Relaxed surfaces of C5S7Sc12 (C2/m)

Miller indices refer to the conventional cell with roughly a = 6.1 Å, b = 10.5 Å, c = 12.0 Å, beta = 99.7°. A slab's termination, or an adsorbate's site, needn't be the most stable one. Unless it was free, the lattice is the bulk crystal's, which may come from another functional.

A (13-3) slab (25 C, 35 S and 60 Sc atoms), relaxed in r2SCAN:
120
Lattice="10.4795 0 0 -3.4908 14.3254 0 0 0 25.2338" pbc="T T F"
S -0.872 10.037 7.309
S 2.655 6.427 7.418
S 6.079 6.428 7.415
S -0.872 6.456 7.439
S -0.872 13.627 7.41
S 2.653 13.635 7.426
S 6.084 13.636 7.426
Sc 1.08 8.376 7.611
Sc 7.655 8.376 7.612
Sc 4.368 11.535 7.594
Sc 0.88 1.413 7.678
Sc 4.361 1.404 7.681
Sc 7.859 1.424 7.652
Sc 4.368 8.466 7.681
C 2.649 9.999 7.737
C 6.087 9.999 7.737
C 2.62 2.877 7.824
C 6.111 2.876 7.822
C 9.609 2.883 7.824
Sc -2.776 11.731 7.824
Sc 1.032 11.73 7.824
Sc 4.366 4.449 7.885
Sc 0.863 4.473 7.883
Sc 7.872 4.479 7.882
Sc 6.117 3.047 10.045
Sc 9.605 3.042 10.046
Sc 2.494 10.08 9.981
Sc 6.241 10.079 9.981
Sc -0.871 13.318 10.027
S 7.859 0.987 10.106
Sc 2.618 3.058 10.056
C 0.873 4.63 10.148
C 7.86 4.63 10.139
S 0.835 8.157 10.083
S 4.367 8.164 10.137
S 7.901 8.157 10.082
Sc -0.872 10.217 10.066
C -2.614 11.769 10.059
C 0.871 11.769 10.059
S 4.368 11.788 10.075
S 0.911 1.032 10.167
S 4.328 1.032 10.169
C 4.369 4.629 10.152
Sc -0.87 6.163 10.25
Sc 2.627 6.177 10.275
Sc 6.106 6.177 10.27
Sc 2.484 13.458 10.265
Sc 6.253 13.458 10.264
Sc -2.751 11.791 12.426
Sc 1.008 11.791 12.427
Sc 4.363 4.748 12.483
Sc 0.877 4.756 12.479
Sc 7.861 4.773 12.472
Sc 7.86 0.69 12.609
C -0.869 6.318 12.615
C 2.617 6.304 12.619
C 6.114 6.311 12.617
S -0.87 9.905 12.58
S 2.655 9.868 12.581
S 6.08 9.87 12.581
Sc 4.368 11.932 12.625
S -0.871 13.474 12.617
C 2.617 13.473 12.617
C 6.121 13.474 12.617
S 2.619 2.717 12.653
S 6.148 2.752 12.653
S 9.573 2.754 12.653
Sc 0.74 0.831 12.807
Sc 4.5 0.83 12.808
Sc 4.367 7.849 12.762
Sc 0.871 7.866 12.755
Sc 7.865 7.874 12.751
Sc -0.878 6.444 14.959
Sc 6.122 6.445 14.963
Sc 2.619 6.459 14.984
Sc 2.484 13.489 14.969
Sc 6.254 13.489 14.968
S 7.861 4.458 15.097
C 0.875 7.991 15.086
C 4.368 7.992 15.095
C 7.859 7.993 15.082
S -2.58 11.59 15.065
S 0.837 11.59 15.067
S 4.369 11.635 15.127
S 7.86 0.834 15.158
C 0.878 0.853 15.175
C 4.362 0.853 15.175
Sc 2.621 2.405 15.167
S 0.914 4.465 15.151
S 4.327 4.465 15.152
Sc -0.87 9.564 15.178
Sc 2.623 9.58 15.188
Sc 6.111 9.575 15.189
Sc -0.871 13.629 15.206
Sc 5.987 2.543 15.253
Sc 9.734 2.542 15.253
Sc 7.862 8.173 17.349
Sc 0.717 0.891 17.41
Sc 4.524 0.891 17.41
Sc 0.885 8.148 17.351
Sc 4.356 8.143 17.352
C -0.871 9.745 17.41
C 2.619 9.739 17.41
C 6.117 9.746 17.412
C 6.142 2.623 17.497
C 9.579 2.623 17.497
Sc 7.86 1.087 17.64
Sc 0.668 4.246 17.622
Sc 4.573 4.246 17.622
Sc 7.86 4.156 17.553
Sc -2.613 11.218 17.553
Sc 0.869 11.208 17.556
Sc 4.369 11.198 17.582
S -0.906 6.195 17.816
S 2.62 6.166 17.795
S 6.149 6.194 17.819
S -0.87 13.32 17.824
S 2.653 13.311 17.808
S 6.084 13.312 17.808
S 2.62 2.584 17.925

A (101) slab (25 C, 35 S and 60 Sc atoms), relaxed in r2SCAN:
120
Lattice="10.4808 0 0 0 14.326 0 0 0 25.2317" pbc="T T F"
S 5.24 3.378 7.308
S 1.716 6.976 7.426
S 5.24 6.97 7.41
S 8.765 6.976 7.426
S 1.713 14.095 7.414
S 5.24 14.121 7.443
S 8.768 14.095 7.414
Sc 3.288 1.717 7.611
Sc 7.193 1.717 7.611
Sc 0 4.876 7.592
Sc 0 1.806 7.681
C 1.719 3.34 7.736
C 8.762 3.34 7.736
Sc 0 9.081 7.655
Sc 3.498 9.08 7.678
Sc 6.983 9.08 7.678
Sc 3.336 5.071 7.823
Sc 7.145 5.071 7.823
C 1.75 10.544 7.823
C 5.24 10.55 7.827
C 8.731 10.544 7.823
Sc 0 12.122 7.884
Sc 3.507 12.14 7.883
Sc 6.974 12.14 7.883
Sc 1.873 3.42 9.98
Sc 8.607 3.42 9.98
Sc 5.24 6.659 10.026
Sc 1.748 10.714 10.045
Sc 8.733 10.714 10.045
S 0 1.504 10.136
S 3.534 1.498 10.082
S 6.947 1.498 10.082
Sc 5.24 3.558 10.065
S 0 5.129 10.075
C 3.498 5.11 10.058
C 6.983 5.11 10.058
S 0 8.653 10.108
Sc 5.24 10.719 10.057
C 0 12.296 10.143
C 3.491 12.297 10.148
C 6.99 12.297 10.148
S 3.531 8.698 10.167
S 6.949 8.698 10.167
Sc 1.885 6.799 10.264
Sc 8.596 6.799 10.264
Sc 1.743 13.844 10.27
Sc 5.24 13.831 10.254
Sc 8.738 13.844 10.27
Sc 3.361 5.132 12.425
Sc 7.12 5.132 12.425
Sc 0 12.431 12.474
Sc 3.498 12.422 12.478
Sc 6.983 12.422 12.478
S 1.714 3.21 12.58
S 5.24 3.245 12.579
S 8.766 3.21 12.58
Sc 0 5.273 12.624
C 1.752 6.815 12.616
S 5.24 6.815 12.616
C 8.729 6.815 12.616
Sc 0 8.356 12.608
C 1.754 13.978 12.616
C 5.24 13.978 12.616
C 8.727 13.978 12.616
S 1.714 10.419 12.652
S 5.24 10.385 12.653
S 8.766 10.419 12.652
Sc 0 1.198 12.757
Sc 3.498 1.207 12.754
Sc 6.983 1.207 12.754
Sc 3.361 8.497 12.807
Sc 7.12 8.497 12.807
Sc 1.885 6.83 14.967
Sc 8.596 6.83 14.967
Sc 1.743 14.111 14.962
Sc 5.24 14.125 14.978
Sc 8.738 14.111 14.962
C 0 1.334 15.089
C 3.491 1.332 15.084
C 6.99 1.332 15.084
S 3.531 4.931 15.065
S 6.949 4.931 15.065
S 0 4.976 15.124
S 0 12.125 15.096
S 3.534 12.131 15.15
S 6.947 12.131 15.15
Sc 1.748 2.915 15.187
Sc 5.24 2.91 15.174
Sc 8.733 2.915 15.187
Sc 5.24 6.971 15.206
S 0 8.501 15.157
C 3.498 8.519 15.174
C 6.983 8.519 15.174
Sc 5.24 10.071 15.167
Sc 1.873 10.209 15.252
Sc 8.607 10.209 15.252
Sc 0 1.508 17.348
Sc 3.507 1.489 17.348
Sc 6.974 1.489 17.348
C 1.75 3.086 17.409
C 5.24 3.08 17.405
C 8.731 3.086 17.409
Sc 3.336 8.558 17.409
Sc 7.145 8.558 17.409
C 1.719 10.289 17.496
C 8.762 10.289 17.496
Sc 0 4.548 17.577
Sc 3.498 4.549 17.554
Sc 6.983 4.549 17.554
Sc 0 8.754 17.639
Sc 0 11.823 17.551
Sc 3.288 11.912 17.621
Sc 7.193 11.912 17.621
S 1.716 6.653 17.806
S 5.24 6.659 17.822
S 8.765 6.653 17.806
S 5.24 13.834 17.789
S 1.713 13.86 17.818
S 8.768 13.86 17.818
S 5.24 10.251 17.923
